Relaxed crystal structures

SrCa(O2)2 (P4/mmm), relaxed in r2SCAN:
{"group": "P4/mmm", "cell": {"a": 3.421, "c": 6.662}, "sites": [["Sr", "1a", 0, 0, 0], ["Ca", "1d", 0.5, 0.5, 0.5], ["O", "2h", 0.5, 0.5, 0.1129], ["O", "2g", 0, 0, 0.3884]]}

Sr4O3(O2) (P4/mmm), relaxed in r2SCAN:
{"group": "P4/mmm", "cell": {"a": 3.598, "c": 11.418}, "sites": [["Sr", "1a", 0, 0, 0], ["Sr", "2h", 0.5, 0.5, 0.2757], ["Sr", "1b", 0, 0, 0.5], ["O", "2h", 0.5, 0.5, 0.0645], ["O", "2g", 0, 0, 0.2732], ["O", "1d", 0.5, 0.5, 0.5]]}

SrO (Fm-3m), relaxed in HSEsol:
{"group": "Fm-3m", "cell": {"a": 5.103}, "sites": [["Sr", "4a", 0, 0, 0], ["O", "4b", 0.5, 0.5, 0.5]]}

CaO (Fm-3m), relaxed in HSEsol:
{"group": "Fm-3m", "cell": {"a": 4.753}, "sites": [["Ca", "4a", 0, 0, 0], ["O", "4b", 0.5, 0.5, 0.5]]}

SrCa4O4(O2) (I4/mmm), relaxed in r2SCAN:
{"group": "I4/mmm", "cell": {"a": 3.42, "c": 26.291}, "sites": [["Sr", "2a", 0, 0, 0], ["Ca", "4e", 0, 0, 0.3846], ["Ca", "4e", 0, 0, 0.2045], ["O", "4e", 0, 0, 0.4719], ["O", "4e", 0, 0, 0.1142], ["O", "4e", 0, 0, 0.2954]]}

SrCa(O2)2 (C2), relaxed in r2SCANh:
{"group": "C2", "cell": {"a": 6.974, "b": 3.728, "c": 7.221, "beta": 118.25}, "sites": [["Sr", "2a", 0, 0, 0], ["Ca", "2b", 0, 0.2964, 0.5], ["O", "4c", 0.2303, 0.9973, 0.8193], ["O", "4c", 0.2499, 0.2987, 0.3484]]}

Sr3Ca4O5(O2)2 (I4/mmm), relaxed in r2SCAN:
{"group": "I4/mmm", "cell": {"a": 3.479, "c": 38.061}, "sites": [["Sr", "2a", 0, 0, 0], ["Sr", "4e", 0, 0, 0.2958], ["Ca", "4e", 0, 0, 0.1272], ["Ca", "4e", 0, 0, 0.4339], ["O", "2b", 0, 0, 0.5], ["O", "4e", 0, 0, 0.0666], ["O", "4e", 0, 0, 0.3721], ["O", "4e", 0, 0, 0.1867], ["O", "4e", 0, 0, 0.2257]]}
